Relaxed structures: amorphous Bi51Ti49 oxide

A learned potential made each cell by melting and quenching, and DFT then relaxed it at 0 K.

A cell of the glass, with its volume free (Bi18O61Ti17), relaxed in r2SCAN+rVV10:
96
Lattice="11.0859 0 0 0 11.0859 0 0 0 11.0859" pbc="T T T"
O 9.148 2.198 0.103
Ti 9.85 9.135 0.052
O 3.382 1.219 0.3
O 6.003 1.623 0.422
Bi 6.307 6.744 0.543
O 6.535 4.57 0.645
Ti 1.783 0.295 0.717
O 8.269 9.449 0.749
O 0.674 1.817 0.983
O 10.834 10.466 1.101
O 10.88 8.015 1.377
O 10.1 4.756 1.466
Ti 6.676 10.051 1.53
O 4.199 3.69 1.566
Ti 4.58 1.564 1.783
Bi 0.709 6.108 1.809
O 2.347 9.973 1.769
Bi 10.05 1.18 2.186
O 4.974 10.934 2.195
O 8.213 6.666 2.267
Ti 5.901 4.229 2.381
O 6.171 8.535 2.362
O 5.661 6.093 2.529
Ti 0.498 9.258 2.714
O 2.937 1.689 2.873
O 7.707 3.797 2.911
Ti 8.949 5.116 2.86
O 7.624 10.91 2.937
O 5.435 2.485 3.219
O 0.652 0.11 3.304
O 2.091 4.587 3.264
O 1.637 8.022 3.382
Bi 3.809 9.579 3.455
Ti 3.397 3.331 3.641
Ti 6.987 7.24 3.666
O 0.201 2.568 3.823
O 10.436 5.254 4.046
O 10.309 9.268 3.97
O 4.674 4.521 4.302
Ti 1.507 1.179 4.467
Bi 3.469 6.416 4.583
Ti 0.705 4.127 4.65
O 7.813 5.906 4.701
O 7.917 8.582 4.683
Ti 7.379 10.426 4.703
O 5.585 10.417 4.761
O 2.995 11.064 4.844
O 5.622 7.178 4.967
O 2.42 2.913 5.198
O 8.152 0.923 5.335
Bi 7.023 2.848 5.289
Bi 9.88 7.834 5.473
O 1.546 5.729 5.58
O 0.769 0.968 6.141
O 3.56 8.645 6.117
O 5.441 1.857 6.314
O 0.117 3.622 6.419
Ti 6.608 6.354 6.35
Bi 4.386 10.987 6.52
O 3.75 6.003 6.725
O 6.386 4.668 6.805
O 7.159 10.204 6.915
Bi 9.402 4.682 7.142
O 8.258 6.948 7.089
O 9.768 9.187 7.149
O 8.237 2.846 7.259
Bi 4.302 3.509 7.32
Ti 1.277 2.282 7.365
Ti 1.812 5.74 7.414
Bi 8.582 0.718 7.578
O 2.998 1.625 7.644
Ti 4.036 7.8 7.598
O 5.868 7.474 7.74
O 0.07 6.378 7.767
O 2.05 4.095 8.145
Bi 7.828 8.684 8.338
Bi 0.362 10.149 8.42
O 2.601 6.961 8.636
O 0.227 1.804 8.76
O 3.856 9.184 8.88
O 7.007 1.001 9.064
O 9.689 4.789 9.26
O 4.916 3.474 9.443
Ti 10.661 6.528 9.584
O 9.708 10.263 9.62
O 0.488 8.342 9.676
Bi 4.984 0.347 9.876
Bi 7.252 2.902 10.205
O 9.232 7.462 10.199
O 1.773 10.541 10.221
Bi 2.589 8.311 10.413
Bi 10.893 3.196 10.529
Bi 3.46 4.381 10.721
O 0.864 5.866 10.7
O 4.262 6.339 10.972
O 5.783 9.842 10.965

A cell of the glass, with its volume free (Bi18O61Ti17), relaxed in r2SCAN+rVV10:
96
Lattice="11.2133 0 0 0 11.2133 0 0 0 11.2133" pbc="T T T"
Ti 1.986 0.581 0.257
O 3.456 10.471 0.346
O 5.511 3.109 0.386
Bi 7.824 8.394 0.36
O 3.264 1.847 0.479
O 4.271 5.466 0.464
O 8.672 3.022 0.647
Bi 10.966 3.703 0.653
O 2.113 4.2 0.882
Bi 6.478 5.195 0.948
Bi 5.588 1.019 1.172
Bi 10.09 11.189 1.22
Bi 3.755 8.673 1.397
O 5.837 8.9 1.563
O 0.972 11.103 1.633
Bi 11.179 7.479 1.846
O 9.703 9.121 1.898
O 10.17 5.483 2.033
O 7.71 7.019 2.086
O 7.64 1.13 2.277
O 10.468 2.398 2.444
Ti 8.649 2.677 2.471
Bi 3.218 5.085 2.743
O 7.719 4.288 2.775
O 5.406 5.864 2.934
Ti 8.96 5.805 3.445
O 4.51 3.43 3.451
O 3.316 9.742 3.531
O 2.05 7.038 3.636
Bi 6.321 7.88 3.613
O 0.527 9.283 3.612
O 9.71 11.143 3.566
O 5.852 11.194 3.649
O 9.977 7.323 3.882
O 7.909 9.435 3.936
Ti 7.665 0.12 3.992
Ti 9.806 9.227 4.011
Bi 0.749 0.611 4.202
O 2.974 1.313 4.525
O 2.014 3.946 4.459
O 9.71 4.479 4.52
Ti 2.055 8.64 4.476
O 8.225 2.127 4.595
Bi 6.22 4.436 4.555
O 7.529 6.36 4.664
Bi 4.255 10.925 5.061
Ti 3.506 3.008 5.153
Bi 0.771 5.508 5.401
O 10.92 1.808 5.712
O 5.433 2.2 5.677
Ti 9.646 3.043 5.7
O 4.379 4.873 5.703
O 1.599 10.374 5.727
O 3.69 8.317 5.77
O 10.12 9.502 5.791
O 7.414 0.059 5.859
O 1.15 7.827 6.095
Ti 7.044 1.824 6.372
O 10.817 4.28 6.881
Ti 0.348 9.467 6.862
O 8.38 2.945 7.044
O 3.183 3.014 6.959
O 2.254 5.661 6.989
Ti 2.845 7.503 7.102
Ti 3.949 4.599 7.522
Bi 6.394 10.217 7.74
O 11.091 10.98 7.852
O 6.672 1.08 8.069
O 5.756 4.571 8.11
Bi 6.666 6.468 8.333
O 4.1 6.614 8.26
O 10.494 8.609 8.301
O 2.178 8.74 8.342
O 8.628 5.686 8.409
Ti 10.255 5.012 8.484
Bi 0.318 1.729 8.78
O 4.517 10.481 8.752
O 7.959 9.648 9.028
Ti 9.695 10.269 8.995
O 0.281 6.188 9.18
O 9.492 0.959 9.34
O 3.314 4.061 9.455
O 10.281 3.58 9.566
Ti 3.174 9.799 9.608
O 1.896 0.001 9.706
Bi 7.778 2.236 9.796
Ti 11.019 7.835 9.961
Bi 2.833 6.392 10.121
O 3.961 8.238 10.444
O 6.791 6.761 10.459
O 10.377 9.806 10.564
O 6.938 0.595 10.847
O 0.487 1.718 10.979
Ti 3.663 3.599 11.148
O 9.781 7.239 11.119
O 1.263 7.998 11.05

A cell of the glass, with its volume free (Bi18O61Ti17), relaxed in r2SCAN+rVV10:
96
Lattice="11.1309 0 0 0 11.1309 0 0 0 11.1309" pbc="T T T"
O 10.39 9.036 0.086
O 5.113 3.854 0.218
Bi 2.336 1.704 0.339
O 7.437 5.02 0.292
O 8.083 8.051 0.359
O 0.479 0.269 0.718
O 3.809 9.118 0.72
Bi 2.219 7.585 0.776
Ti 6.806 6.723 1.049
O 9.697 4.109 1.288
Ti 4.061 4.951 1.325
Ti 9.884 7.55 1.361
O 4.661 0.469 1.577
Bi 0.681 4.379 1.604
Ti 6.441 0.87 1.678
O 7.028 2.638 1.793
O 7.648 10.603 1.861
O 3.095 3.56 1.969
O 5.725 5.599 2.236
O 1.824 9.264 2.184
O 3.315 6.56 2.337
O 8.587 6.6 2.261
O 0.294 7.245 2.341
O 6.329 8.089 2.293
Ti 3.503 10.219 2.311
Bi 10.318 0.846 2.357
O 9.699 9.018 2.678
O 0.516 2.492 2.79
Ti 7.817 9.05 2.856
Bi 8.357 4.327 3.017
O 2.602 0.542 3.147
Ti 0.426 8.867 3.523
O 4.538 9.52 3.558
Bi 3.987 2.283 3.729
Bi 4.889 7.088 3.747
O 0.159 10.735 3.794
O 6.177 0.812 3.857
O 10.54 4.55 3.998
O 8.813 2.259 4.104
O 6.053 3.34 4.449
O 7.372 9.289 4.54
O 2.346 3.593 4.558
Ti 0.599 3.172 4.657
O 2.062 9.322 4.665
Ti 1.871 0.029 4.907
Ti 7.265 2.001 4.973
O 7.236 5.817 5.011
O 4.393 5.225 5.224
O 10.985 8.213 5.167
Bi 5.658 10.388 5.335
O 0.59 1.505 5.352
O 1.682 6.32 5.391
O 3.492 0.855 5.492
Bi 10.689 6.074 5.661
Ti 6.173 4.709 5.815
Ti 2.817 4.872 6.151
O 4.217 8.239 6.199
O 7.213 0.695 6.307
O 0.699 4.166 6.414
O 7.31 3.325 6.56
Bi 1.872 8.258 6.609
O 1.532 10.655 6.802
Bi 10.662 0.461 7.088
O 3.393 3.427 7.216
O 5.949 5.79 7.47
O 3.214 6.079 7.55
Bi 7.886 6.979 7.547
O 9.754 2.492 7.578
Ti 4.673 7.345 7.678
Bi 3.073 1.206 7.939
O 0.088 6.609 7.878
O 1.032 1.759 8.052
Bi 7.687 1.997 8.2
O 6.348 8.272 8.24
Bi 0.166 3.631 8.477
O 9.229 8.445 8.748
O 3.809 8.285 9.011
O 8.83 5.737 9.063
O 6.127 3.156 9.165
Bi 4.262 4.366 9.236
O 10.422 11.001 9.277
Ti 10.701 7.421 9.364
O 0.966 8.6 9.467
O 3.245 2.534 9.682
O 2.221 0.013 9.881
O 8.59 3.129 10.144
Bi 5.251 9.056 10.288
Bi 8.632 9.811 10.294
Ti 0.644 10.337 10.29
Ti 9.042 4.82 10.66
O 5.583 7.053 10.896
O 6.648 1.163 10.977
O 0.807 3.149 10.985
Ti 6.759 3.055 11.013
O 10.516 6.308 10.98
O 3.005 5.469 11.081

A cell of the glass, with its volume free (Bi18O61Ti17), relaxed in r2SCAN+rVV10:
96
Lattice="11.0174 0 0 0 11.0174 0 0 0 11.0174" pbc="T T T"
Bi 9.872 0.878 0.013
Bi 2.109 6.918 0.01
Bi 9.786 8.306 0.086
Ti 2.407 2.111 0.23
O 3.659 0.722 0.301
O 9.214 5.517 0.457
O 5.8 9.951 0.529
Bi 5.726 1.128 0.643
O 4.059 3.212 0.553
O 4.213 6.404 0.988
O 2.581 9.028 0.978
O 2.002 5.019 1.116
Bi 7.361 6.322 1.229
O 0.488 7.361 1.446
O 10.519 9.862 1.511
O 1.306 2.492 1.632
Ti 3.87 4.631 1.604
Bi 0.13 4.373 1.959
O 8.586 8.07 2.072
Bi 4.654 8.424 2.095
O 8.072 0.132 2.174
Ti 1.234 8.873 2.397
O 5.462 4.503 2.707
Ti 9.054 9.916 2.85
O 8.256 5.061 3.01
O 3.165 3.929 3.23
O 2.773 8.028 3.239
O 4.894 1.558 3.381
O 1.581 10.496 3.359
O 5.9 6.922 3.623
Bi 1.986 1.731 3.692
O 0.604 5.629 3.842
O 0.1 8.559 3.93
O 5.472 9.641 3.874
O 0.149 2.909 3.953
Ti 4.727 3.29 4.144
Ti 6.809 5.067 4.06
Bi 9.728 6.893 4.1
O 9.968 10.985 4.158
Bi 8.846 2.2 4.393
Ti 5.54 0.279 4.561
O 6.703 3.276 4.579
Bi 3.16 6.369 4.588
O 8.409 9.047 4.652
O 7.272 0.557 5.025
Ti 0.628 10.203 4.963
O 3.353 2.72 5.345
O 5.028 4.85 5.435
O 7.627 6.145 5.409
Bi 6.475 8.074 5.367
O 1.129 0.82 5.636
O 9.315 4.078 5.668
Bi 0.443 4.337 5.651
O 4.281 7.711 5.884
O 4.456 0.211 6.002
Ti 8.669 10.496 5.976
O 1.788 9.059 6.081
O 9.345 1.314 6.318
O 10.238 6.447 6.271
O 2.008 6.224 6.448
O 10.421 9.954 6.625
Ti 8.661 5.403 6.964
Ti 5.379 4.368 7.209
Bi 3.723 9.281 7.169
Bi 3.325 1.923 7.314
O 7.694 10.367 7.427
Ti 0.018 0.867 7.46
O 7.214 4.359 7.474
Bi 0.463 8.064 7.528
O 5.42 2.528 7.557
O 0.567 2.71 7.573
O 3.445 4.155 7.609
O 7.952 6.97 7.882
Ti 2.943 5.914 7.976
O 1.464 0.035 8.12
Bi 7.52 1.622 8.195
O 4.997 5.987 8.217
O 9.716 4.717 8.495
O 2.751 7.739 8.492
O 5.762 8.635 8.76
O 9.882 0.964 8.882
O 1.454 5.449 9.044
Ti 6.576 6.88 9.003
Ti 0.566 3.777 9.11
O 6.251 0.514 9.598
O 2.098 2.871 9.655
O 0.615 8.793 9.84
O 7.076 5.323 10.045
Ti 6.766 9.67 9.997
Bi 2.311 10.168 10.037
Ti 8.718 4.357 10.062
O 8.029 2.663 10.22
O 8.59 10.126 10.407
O 7.262 7.842 10.542
O 10.576 3.458 10.576
O 1.096 0.625 10.887
